Relaxed structures: Pnma Ba3GeO(010) on C2/c BiVO4(010)

1 cell of Ba3GeO(010) on 2 of BiVO4(010), with [100] along [100]; the film is strained by −3.7% and −4.7% in the plane and +3.4% along its normal. The learned potential PET-MAD placed the film on the substrate, for up to three pairs of terminations. DFT then relaxed up to 6 Å on each side of the interface, with the rest of the substrate held and the rest of the film rigid, and the same atoms of each slab alone.

The interface (30 Ba, 16 Bi, 10 Ge, 74 O and 16 V atoms), relaxed in r2SCAN+rVV10:
146
Lattice="-5.1087 5.1177 0 -5.112 -5.1177 0 0 0 64.8" pbc="T T F"
O -4.989 -1.79 6.541
O -7.814 1.825 6.512
O -2.704 1.825 6.512
O -4.987 3.327 6.541
V -3.837 -2.558 7.468
Bi -6.379 -0.02 7.499
Bi -1.269 -0.02 7.499
V -3.836 2.559 7.468
O -4.661 -3.889 8.354
O -8.112 -1.245 8.365
O -3.001 -1.245 8.365
O -4.659 1.229 8.354
O -5.63 -1.258 9.311
O -7.146 1.259 9.31
O -2.035 1.259 9.31
O -5.629 3.86 9.311
V -6.392 -2.56 10.21
Bi -8.941 0.001 10.214
Bi -3.83 0.001 10.214
V -6.391 2.558 10.21
O -5.154 -3.247 11.15
O -5.153 1.871 11.15
O -7.625 -1.872 11.155
O -2.515 -1.872 11.155
O -5.111 -0.724 12.242
O -7.665 0.723 12.242
O -2.555 0.723 12.242
O -5.109 4.394 12.242
Bi -3.834 -2.559 13.163
V -6.388 0 13.158
V -1.278 0 13.158
Bi -3.832 2.559 13.163
O -5.676 -3.847 14.079
O -7.101 -1.271 14.079
O -1.991 -1.271 14.079
O -5.675 1.271 14.079
O -4.546 -1.271 15.147
O -8.23 1.271 15.147
O -3.12 1.271 15.147
O -4.544 3.847 15.147
Bi -6.389 -2.559 16.064
V -8.943 0 16.069
V -3.833 0 16.069
Bi -6.387 2.559 16.064
O -5.112 -4.394 16.985
O -7.666 -0.724 16.985
O -2.556 -0.723 16.985
O -5.11 0.723 16.985
O -5.111 -1.835 18.024
O -7.665 1.835 18.024
O -2.555 1.835 18.024
O -5.109 3.282 18.024
V -3.834 -2.559 18.94
Bi -6.388 0 18.945
Bi -1.278 0 18.945
V -3.832 2.559 18.94
O -4.547 -3.829 19.862
O -8.231 -1.288 19.862
O -3.12 -1.288 19.862
O -4.545 1.288 19.862
O -5.676 -1.288 20.93
O -7.1 1.288 20.93
O -1.99 1.288 20.93
O -5.674 3.829 20.93
Bi -8.943 0 21.846
Bi -3.833 0 21.846
V -6.389 -2.559 21.851
V -6.387 2.559 21.851
O -5.112 -3.282 22.767
O -7.666 -1.835 22.767
O -2.555 -1.835 22.767
O -5.11 1.835 22.767
O -5.136 -0.715 23.851
O -7.689 0.713 23.869
O -2.604 0.715 23.868
O -5.116 4.411 23.855
Bi -3.828 2.537 24.624
Bi -3.834 -2.557 24.659
V -6.39 0.018 24.773
V -1.275 0.025 24.756
O -5.692 -3.744 25.634
O -7.164 -1.294 25.719
O -2.005 -1.284 25.72
O -5.676 1.356 25.654
O -4.651 -1.166 26.739
O -8.234 1.407 26.819
O -3.163 1.412 26.861
O -4.681 4.069 26.93
Bi -6.396 -2.444 27.378
Bi -6.352 2.675 27.405
V -3.788 0.009 27.709
V -8.814 0.086 27.792
O -2.461 -0.798 28.486
O -7.461 -0.732 28.478
O -4.794 0.529 28.919
O -4.481 -4.341 29.125
Ba -6.95 0.853 30.622
Ba -1.409 0.002 30.739
O -5.825 2.92 31.089
Ba -4.684 2.721 33.247
Ba -5.055 -1.976 33.726
Ge -7.536 0.213 33.874
Ge -2.447 0.291 33.979
Ba -5.149 -4.8 36.071
Ba -7.364 2.566 36.08
O -4.863 -2.224 36.425
O -4.894 2.912 36.618
Ba -7.441 -1.832 36.845
Ba -4.488 0.331 36.852
Ba -4.609 -2.59 39.204
Ge -7.267 0.427 39.204
Ge -2.227 0.515 39.203
Ba -5.244 3.188 39.199
Ba -7.445 -1.83 41.561
Ba -4.496 0.335 41.553
O -4.889 -2.225 41.975
O -4.886 2.895 41.967
Ba -5.295 -4.78 42.387
Ba -7.44 2.493 42.378
Ba -5.165 -1.852 44.734
Ge -7.621 0.238 44.736
Ge -2.441 0.156 44.74
Ba -4.527 2.601 44.737
Ba -5.284 -4.78 47.085
Ba -7.441 2.492 47.098
O -4.887 -2.226 47.503
O -4.887 2.894 47.507
Ba -7.441 -1.832 47.913
Ba -4.488 0.331 47.921
Ba -4.609 -2.59 50.272
Ge -7.267 0.427 50.272
Ge -2.227 0.515 50.271
Ba -5.244 3.188 50.267
Ba -7.445 -1.83 52.63
Ba -4.496 0.335 52.621
O -4.858 2.858 52.972
O -4.928 -2.197 53.155
Ba -5.202 -4.829 53.522
Ba -7.408 2.535 53.495
Ba -5.297 -1.775 55.767
Ge -2.292 -0.096 55.834
Ge -7.72 0.298 55.773
Ba -4.345 2.349 56.047
Ba -5.098 -4.89 58.06
Ba -7.412 2.541 58.166
O -5.212 3.066 58.265

The strained slab of Pnma Ba3GeO(010) alone (30 Ba, 10 Ge and 10 O atoms), relaxed in r2SCAN+rVV10:
50
Lattice="-5.1087 5.1177 0 -5.112 -5.1177 0 0 0 40.96" pbc="T T F"
Ba -6.753 0.9 6.723
Ba -1.308 -0.013 6.979
O -5.697 2.908 7.102
Ba -4.594 2.727 9.402
Ba -5.007 -1.984 9.628
Ge -7.553 0.238 9.758
Ge -2.439 0.252 9.915
Ba -5.225 -4.777 12.025
Ba -7.387 2.533 12.007
O -4.872 -2.202 12.334
O -4.881 2.918 12.454
Ba -7.435 -1.809 12.762
Ba -4.482 0.354 12.769
Ba -4.603 -2.567 15.121
Ge -7.261 0.45 15.121
Ge -2.221 0.538 15.12
Ba -5.237 3.211 15.116
Ba -7.438 -1.807 17.478
Ba -4.49 0.358 17.47
O -4.883 -2.202 17.892
O -4.879 2.918 17.884
Ba -5.288 -4.756 18.304
Ba -7.434 2.517 18.295
Ba -5.158 -1.829 20.651
Ge -2.435 0.179 20.657
Ge -7.615 0.261 20.653
Ba -4.521 2.624 20.654
Ba -5.277 -4.756 23.002
Ba -7.434 2.515 23.015
O -4.881 -2.202 23.42
O -4.881 2.918 23.424
Ba -7.435 -1.809 23.831
Ba -4.482 0.354 23.838
Ba -4.603 -2.567 26.189
Ge -7.261 0.45 26.189
Ge -2.221 0.538 26.188
Ba -5.237 3.211 26.184
Ba -7.438 -1.807 28.547
Ba -4.49 0.358 28.538
O -4.851 2.881 28.889
O -4.921 -2.173 29.072
Ba -5.196 -4.806 29.439
Ba -7.402 2.559 29.412
Ba -5.291 -1.751 31.684
Ge -7.713 0.321 31.69
Ge -2.285 -0.073 31.751
Ba -4.338 2.372 31.964
Ba -5.092 -4.866 33.977
Ba -7.405 2.564 34.083
O -5.205 3.089 34.182

The interface (30 Ba, 16 Bi, 10 Ge, 74 O and 16 V atoms), relaxed in r2SCAN+rVV10:
146
Lattice="-5.1087 5.1177 0 -5.112 -5.1177 0 0 0 64.8" pbc="T T F"
O -4.595 -1.139 6.77
O -8.204 1.145 6.765
O -3.094 1.145 6.765
O -4.593 3.979 6.77
Bi -6.381 -2.555 7.741
V -8.945 0.001 7.707
V -3.835 0.001 7.707
Bi -6.38 2.562 7.741
O -5.147 -4.286 8.613
O -7.616 -0.827 8.594
O -2.506 -0.827 8.594
O -5.145 0.831 8.613
O -5.132 -1.796 9.546
O -5.131 3.321 9.546
O -7.636 1.801 9.553
O -2.525 1.801 9.553
V -3.833 -2.56 10.448
V -3.831 2.557 10.448
Bi -6.386 -0.001 10.45
Bi -1.275 -0.001 10.45
O -4.519 -3.791 11.394
O -8.263 -1.323 11.388
O -3.153 -1.323 11.388
O -4.517 1.327 11.394
O -5.676 -1.288 12.496
O -7.1 1.288 12.496
O -1.99 1.288 12.496
O -5.674 3.829 12.496
V -6.389 -2.559 13.418
Bi -8.943 0 13.413
Bi -3.833 0 13.413
V -6.387 2.559 13.418
O -5.112 -3.282 14.334
O -7.666 -1.835 14.334
O -2.555 -1.835 14.334
O -5.11 1.835 14.334
O -5.111 -0.724 15.373
O -7.665 0.723 15.373
O -2.555 0.723 15.373
O -5.109 4.394 15.373
Bi -3.834 -2.559 16.294
V -6.388 0 16.289
V -1.278 0 16.289
Bi -3.832 2.559 16.294
O -5.676 -3.847 17.21
O -7.101 -1.271 17.21
O -1.991 -1.271 17.21
O -5.675 1.271 17.21
O -4.546 -1.271 18.278
O -8.23 1.271 18.278
O -3.12 1.271 18.278
O -4.544 3.847 18.278
Bi -6.389 -2.559 19.195
V -8.943 0 19.2
V -3.833 0 19.2
Bi -6.387 2.559 19.195
O -5.112 -4.394 20.116
O -7.666 -0.724 20.116
O -2.556 -0.723 20.116
O -5.11 0.723 20.116
O -5.111 -1.835 21.155
O -7.665 1.835 21.155
O -2.555 1.835 21.155
O -5.109 3.282 21.155
V -3.834 -2.559 22.071
Bi -6.388 0 22.076
Bi -1.278 0 22.076
V -3.832 2.559 22.071
O -4.547 -3.829 22.993
O -8.231 -1.288 22.993
O -3.12 -1.288 22.993
O -4.545 1.288 22.993
O -7.044 1.329 24.022
O -5.656 -1.338 24.11
O -2.053 1.319 24.053
O -5.612 3.958 24.085
Bi -8.979 0.026 24.86
V -6.332 2.588 24.928
V -6.444 -2.602 25.018
Bi -3.901 -0.141 24.97
O -5.033 1.858 25.843
O -2.45 -1.887 25.899
O -5.31 -3.48 25.956
O -7.754 -1.855 25.956
O -5.336 -0.716 26.832
O -4.703 4.525 26.957
O -2.508 0.747 27.136
Bi -3.845 2.547 27.585
V -0.862 0.453 27.691
O -6.888 1.337 28.124
V -6.116 -0.206 28.234
Bi -2.999 -2.008 28.568
O -5.289 -3.519 28.725
O -7.31 -1.323 28.93
O -1.19 -0.827 28.939
O -4.888 -0.156 29.396
Ba -9.22 -0.08 30.379
O -3.246 -2.712 30.562
Ba -5.66 -1.951 31.056
Ba -7.465 2.579 32.962
Ge -0.328 0.01 33.427
Ba -3.167 1.882 33.489
Ge -5.553 -0.184 33.769
Ba -8.269 -0.289 35.709
Ba -5.349 -2.59 35.814
O -2.873 2.228 36.117
O -7.952 2.24 36.334
Ba -2.475 -0.321 36.61
Ba -5.427 1.842 36.603
Ba -3.233 -3.179 38.957
Ge -5.255 -0.418 38.962
Ba -2.595 2.6 38.961
Ge -5.323 4.613 38.961
Ba -2.484 -0.325 41.31
Ba -5.431 1.84 41.319
O -7.984 2.232 41.725
O -2.875 2.234 41.733
Ba -5.429 -2.484 42.135
Ba -8.391 -0.329 42.145
Ge -5.609 -0.228 44.493
Ge -0.428 -0.146 44.498
Ba -3.151 1.862 44.492
Ba -7.625 2.526 44.494
Ba -8.38 -0.328 46.842
Ba -5.429 -2.482 46.855
O -7.985 2.233 47.264
O -2.873 2.235 47.261
Ba -2.475 -0.321 47.678
Ba -5.427 1.842 47.671
Ba -3.233 -3.179 50.025
Ge -5.255 -0.418 50.03
Ba -2.595 2.6 50.029
Ge -5.323 4.613 50.029
Ba -2.484 -0.325 52.378
Ba -5.431 1.84 52.387
O -2.847 -2.848 52.73
O -2.913 2.206 52.913
Ba -5.397 -2.526 53.252
Ba -8.298 -0.279 53.28
Ge -5.707 -0.288 55.53
Ba -3.283 1.784 55.524
Ge -0.279 0.106 55.592
Ba -7.442 2.778 55.804
Ba -8.194 -0.219 57.818
Ba -5.4 -2.531 57.924
O -3.201 -3.056 58.022
